Relaxed structures: Fm-3m TaN(100) on I4/mmm Ba3In2O6(001)

2 cells of TaN(100) on 1 of Ba3In2O6(001), with [010] along [010]; the film is strained by −4.5% and −4.5% in the plane and +2.5% along its normal. The learned potential PET-MAD placed the film on the substrate, for up to three pairs of terminations. DFT then relaxed up to 6 Å on each side of the interface, with the rest of the substrate held and the rest of the film rigid, and the same atoms of each slab alone.

The interface (9 Ba, 6 In, 12 N, 18 O and 12 Ta atoms), relaxed in r2SCAN+rVV10:
57
Lattice="4.1927 0 0 0 4.1927 0 0 0 60.48" pbc="T T F"
O 2.092 2.101 7.851
Ba 0.002 4.19 8.172
In 2.096 2.098 9.91
O 2.096 0.001 10.311
O 4.192 2.096 10.308
Ba 4.192 4.191 12.119
O 2.096 0 13.933
O 0 2.096 13.933
In 2.096 2.096 14.327
Ba 0 0 16.071
O 2.096 2.096 16.409
O 0 0 18.617
Ba 2.096 2.096 18.955
In 0 0 20.699
O 2.096 0 21.093
O 0 2.096 21.093
Ba 2.096 2.096 22.899
O 2.096 0 24.705
O 0 2.096 24.705
In 0 0 25.099
Ba 2.096 2.096 26.844
O 0 0 27.181
O 2.096 2.096 29.389
Ba 0 0 29.727
In 2.096 2.096 31.471
O 2.096 0 31.866
O 0 2.096 31.866
Ba 0 0.001 33.56
In 2.097 2.1 35.274
O 2.097 0.004 35.833
O 0 2.101 35.833
Ba 0.001 0.005 37.421
O 2.096 2.108 38.405
Ta 2.096 2.111 40.208
N 2.096 0.015 40.553
N 0 2.116 40.553
Ta 0 0.018 41.13
Ta 2.096 0.02 42.995
Ta 0 2.116 42.996
N 0 0.018 43.364
N 2.096 2.117 43.507
N 2.096 0.014 45.201
N 0 2.105 45.203
Ta 0 0.007 45.773
Ta 2.096 2.101 45.759
Ta 0 1.94 48.1
Ta 2.096 4.037 48.1
N 2.096 1.94 48.907
N 4.192 4.037 48.907
N 4.189 1.937 50.913
N 2.093 4.033 50.913
Ta 2.093 1.936 51.052
Ta 4.189 4.032 51.052
Ta 4.188 1.936 53.089
Ta 2.091 4.032 53.089
N 2.092 1.938 53.464
N 4.188 4.034 53.464

The strained slab of Fm-3m TaN(100) alone (12 N and 12 Ta atoms), relaxed in r2SCAN+rVV10:
24
Lattice="4.1927 0 0 0 4.1927 0 0 0 25.92" pbc="T T F"
N 4.182 2.057 6.145
N 2.086 4.153 6.145
Ta 2.087 2.052 6.622
Ta 4.183 4.148 6.622
Ta 4.179 2.068 8.932
Ta 2.083 4.164 8.932
N 2.082 2.068 9.57
N 4.179 4.165 9.57
N 4.179 2.068 11.331
N 2.082 4.164 11.331
Ta 2.082 2.067 11.764
Ta 4.179 4.163 11.764
Ta 4.18 2.06 13.994
Ta 2.083 4.157 13.994
N 2.083 2.06 14.801
N 4.179 4.156 14.801
N 4.176 2.057 16.807
N 2.08 4.153 16.807
Ta 2.08 2.055 16.946
Ta 4.176 4.152 16.946
Ta 4.175 2.056 18.983
Ta 2.078 4.152 18.983
N 2.079 2.057 19.358
N 4.175 4.154 19.358
